Relaxed surfaces of NbWB2 (I41md)

Miller indices refer to the conventional cell with roughly a = 3.2 Å, c = 17.2 Å. A slab's termination, or an adsorbate's site, needn't be the most stable one. Unless it was free, the lattice is the bulk crystal's, which may come from another functional.

A (001) slab (8 B, 4 Nb and 4 W atoms), relaxed in r2SCAN with the first 8 atoms held:
16
Lattice="3.1674 0 0 0 3.1674 0 0 0 31.0217" pbc="T T F"
B 1.584 1.584 11.705
W 0 0 12.413
Nb 1.584 1.584 14.224
B 0 0 15.002
B 1.584 0 16.02
W 0 1.584 16.728
Nb 1.584 0 18.539
B 0 1.584 19.317
B 0 1.584 7.602
W 1.584 0 8.089
Nb 0 1.584 9.922
B 1.584 0 10.631
B 0 0 20.383
W 1.584 1.584 21.031
Nb 0 0 22.939
B 1.584 1.584 23.329

A (112) slab (20 B, 10 Nb and 10 W atoms), relaxed in r2SCAN with the first 16 atoms held:
40
Lattice="4.4793 0 0 0 8.9154 0 0 0 24.2797" pbc="T T F"
Nb 2.24 2.385 10.191
Nb 1.12 6.843 10.191
B 0 3.138 10.386
B 3.359 7.596 10.386
B 3.359 3.842 11.726
B 0 8.3 11.726
W 2.24 0.07 11.904
W 1.12 4.527 11.904
Nb 0 1.822 12.358
Nb 3.359 6.28 12.358
B 2.24 2.576 12.554
B 1.12 7.033 12.554
B 1.12 3.279 13.894
B 2.24 7.737 13.894
W 3.359 3.965 14.071
W 0 8.422 14.071
B 0.04 0.594 7.477
B 3.319 5.052 7.477
B 2.279 3.632 7.743
B 1.08 8.09 7.743
W 2.257 1.166 7.784
W 1.102 5.624 7.784
Nb 0.018 2.958 8.013
Nb 3.342 7.416 8.013
B 1.086 4.414 9.617
B 2.273 8.872 9.617
W 0.019 0.637 9.806
W 3.34 5.095 9.806
Nb 2.251 1.258 14.503
Nb 1.108 5.715 14.503
B 0 1.992 14.727
B 3.359 6.45 14.727
W 1.112 3.393 16.153
W 2.248 7.851 16.153
B 3.344 2.717 16.311
B 0.015 7.174 16.311
Nb 0.029 0.705 16.66
Nb 3.331 5.162 16.66
B 2.259 1.374 16.831
B 1.101 5.831 16.831

A (110) slab (20 B, 10 Nb and 10 W atoms), relaxed in r2SCAN:
40
Lattice="4.4793 0 0 -2.2397 8.6295 0 0 0 24.8585" pbc="T T F"
B 0.032 0.642 7.429
Nb -0.034 3.039 7.432
B 2.223 3.757 7.447
W 2.245 1.267 7.623
B -1.17 7.955 8.019
B 1.126 4.911 8.272
Nb 1.09 7.392 8.46
W -1.131 5.52 8.567
B 0.001 3.804 9.636
B 2.278 0.557 9.709
W 0.022 1.266 9.704
Nb 2.231 3.035 9.666
B -1.112 4.838 10.729
W 1.113 5.551 10.73
Nb -1.116 7.364 10.7
B 1.127 8.132 10.705
B 0.012 0.534 11.902
W 2.259 1.248 11.899
Nb -0.002 3.032 11.893
B 2.241 3.815 11.898
B 1.132 4.849 12.956
W -1.1 5.563 12.959
Nb 1.118 7.347 12.965
B -1.119 8.129 12.96
B 2.247 0.523 14.129
W -0.007 1.236 14.129
Nb 2.244 3.049 14.159
B 0.007 3.817 14.154
B -1.082 4.872 15.149
W 1.142 5.581 15.154
Nb -1.128 7.349 15.192
B 1.121 8.119 15.222
W 2.228 1.206 16.291
Nb -0.03 3.077 16.399
B 0.006 0.596 16.587
B 2.189 3.64 16.84
W -1.114 5.582 17.235
B 1.152 4.957 17.429
Nb 1.086 7.354 17.427
B -1.136 8.072 17.412

A (114) slab (24 B, 12 Nb and 12 W atoms), relaxed in r2SCAN with the first 18 atoms held:
48
Lattice="4.4793 0 0 2.2397 9.7228 0 0 0 26.2383" pbc="T T F"
B 4.479 2.362 10.897
B 2.24 8.126 11.366
Nb 5.599 6.016 11.532
W 4.479 8.755 11.692
B 3.359 6.707 11.891
B 3.359 2.749 12.36
Nb 4.479 0.639 12.526
W 1.12 3.378 12.686
B 2.24 1.33 12.885
B 4.479 7.094 13.353
Nb 3.359 4.985 13.52
W 2.24 7.723 13.68
B 5.599 5.676 13.879
B 1.12 1.717 14.347
Nb 4.479 9.33 14.514
W 3.359 2.346 14.674
B 4.479 0.298 14.873
B 2.24 6.063 15.341
B 4.54 0.564 7.53
Nb 5.641 8.16 7.634
W 2.312 1.081 7.931
B 3.353 8.909 7.859
B 2.288 3.464 8.405
Nb 4.513 2.753 8.545
B 3.341 4.868 8.451
W 5.6 5.396 8.858
Nb 3.362 7.048 9.436
B 4.481 9.165 9.42
W 4.486 0.07 9.79
B 5.6 7.733 9.884
B 1.089 3.808 10.426
Nb 2.244 1.695 10.504
W 3.349 4.403 10.767
Nb 1.114 3.949 15.478
W 4.472 6.675 15.688
B 3.367 4.599 15.878
B 3.363 0.69 16.33
Nb 2.238 8.279 16.446
W 1.135 1.307 16.739
B 4.453 8.923 16.829
Nb 3.343 2.899 17.508
B 4.478 4.961 17.534
W 2.235 5.656 17.559
B 1.121 3.605 17.778
Nb 4.532 7.233 18.437
B 3.383 9.249 18.364
W 3.431 0.125 18.461
B 2.298 7.843 18.735

A (105) slab (20 B, 10 Nb and 10 W atoms), relaxed in r2SCAN with the first 16 atoms held:
40
Lattice="3.1674 0 0 -1.5837 11.712 0 0 0 25.9697" pbc="T T F"
W 1.584 8.306 10.89
Nb 0 10.711 10.948
B 1.584 1.392 10.995
B 0 6.713 11.578
B 0 4.893 12.058
W 0 0.844 12.641
B 1.584 10.213 12.641
Nb 1.584 3.249 12.698
W 1.584 6.164 13.224
Nb 0 8.569 13.282
B 0 10.963 13.329
B 0 4.572 13.912
B 0 2.751 14.391
Nb 1.584 1.107 15.032
B 1.584 8.072 14.975
W 1.584 10.414 14.974
B 0 9.229 7.622
B 0 2.871 8.029
Nb 1.584 7.572 8.006
W 0 5.119 8.163
B 1.584 3.521 8.262
Nb 1.584 1.185 8.606
W 1.584 10.391 8.638
B 0 8.836 9.323
B 0 7.018 9.69
B 0 0.655 10.288
W 0 2.978 10.346
Nb 1.584 5.382 10.359
W 1.584 4.026 15.535
Nb 0 6.404 15.639
B 0 8.817 15.668
B 0 2.458 16.224
B 0 0.576 16.626
W 1.584 8.252 17.241
Nb 0 10.705 17.425
W 1.584 1.873 17.791
Nb 0 4.35 17.89
B 1.584 6.071 17.929
B 0 6.708 17.992
B 0 0.405 18.351

A (116) slab (24 B, 12 Nb and 12 W atoms), relaxed in r2SCAN with the first 16 atoms held:
48
Lattice="4.4793 0 0 0 10.9368 0 0 0 24.2706" pbc="T T F"
Nb 3.359 3.743 10.924
Nb 2.24 9.212 10.924
B 1.12 0.38 11.144
B 0 5.848 11.144
B 1.12 4.358 11.403
B 0 9.826 11.403
W 3.359 0.939 11.579
W 2.24 6.407 11.579
Nb 1.12 2.367 12.692
Nb 0 7.836 12.692
B 2.24 4.472 12.911
B 3.359 9.941 12.911
B 3.359 2.982 13.17
B 2.24 8.45 13.17
W 0 5.031 13.346
W 1.12 10.5 13.346
Nb 2.21 1.09 7.482
Nb 3.389 6.558 7.482
B 1.08 3.168 7.729
B 0.04 8.637 7.729
B 0.003 1.787 7.84
B 1.117 7.255 7.84
W 3.302 3.663 8.216
W 2.298 9.131 8.216
Nb 1.115 5.155 9.043
Nb 0.005 10.623 9.043
B 3.36 1.773 9.419
B 2.239 7.241 9.419
B 2.242 0.264 9.617
B 3.357 5.733 9.617
W 1.117 2.301 9.897
W 0.003 7.77 9.897
Nb 3.358 0.99 14.398
Nb 2.241 6.458 14.398
B 4.478 3.096 14.664
B 1.121 8.564 14.664
B 1.141 1.539 14.898
B 4.458 7.008 14.898
W 2.227 3.632 15.198
W 3.372 9.1 15.198
Nb 0.056 5.049 16.194
Nb 1.064 10.518 16.194
B 2.199 1.615 16.457
B 3.4 7.084 16.457
B 3.297 0.221 16.595
B 2.302 5.69 16.595
W 4.403 2.187 16.67
W 1.196 7.655 16.67

A (107) slab (24 B, 12 Nb and 12 W atoms), relaxed in r2SCAN with the first 16 atoms held:
48
Lattice="3.1674 0 0 -1.5837 14.0486 0 0 0 25.4504" pbc="T T F"
W 1.584 3.711 11.281
B 1.584 7.801 11.379
B 0 2.026 11.695
Nb 0 6.073 11.737
W 1.584 10.11 11.768
B 0 0.151 11.865
B 0 8.425 12.181
Nb 0 12.472 12.224
W 1.584 1.211 13.227
B 1.584 5.301 13.324
B 1.584 13.575 13.641
Nb 0 3.573 13.683
W 1.584 7.611 13.713
B 1.584 11.701 13.811
B 0 5.926 14.127
Nb 0 9.973 14.169
B 1.584 12.858 7.535
W 1.584 8.622 7.586
Nb 0 11.079 7.837
B 0 13.472 7.84
B 0 7.061 7.931
W 0 1.021 8.056
B 0 5.204 8.092
Nb 1.584 3.487 8.318
W 1.584 6.213 9.33
B 1.584 10.308 9.397
B 0 4.519 9.786
Nb 0 8.598 9.799
W 1.584 12.605 9.847
B 0 2.652 9.877
B 0 10.968 10.222
Nb 1.584 0.921 10.264
W 0 12.76 15.166
B 1.584 2.774 15.297
B 1.584 11.091 15.598
Nb 0 1.038 15.659
W 1.584 5.107 15.659
B 1.584 9.19 15.682
B 0 3.434 16.084
Nb 0 7.465 16.151
W 0 10.211 17.033
B 1.584 8.597 17.399
W 1.584 2.643 17.547
Nb 1.584 12.696 17.53
B 1.584 6.626 17.566
B 1.584 0.359 17.88
B 0 0.98 18.041
Nb 0 5.04 18.009
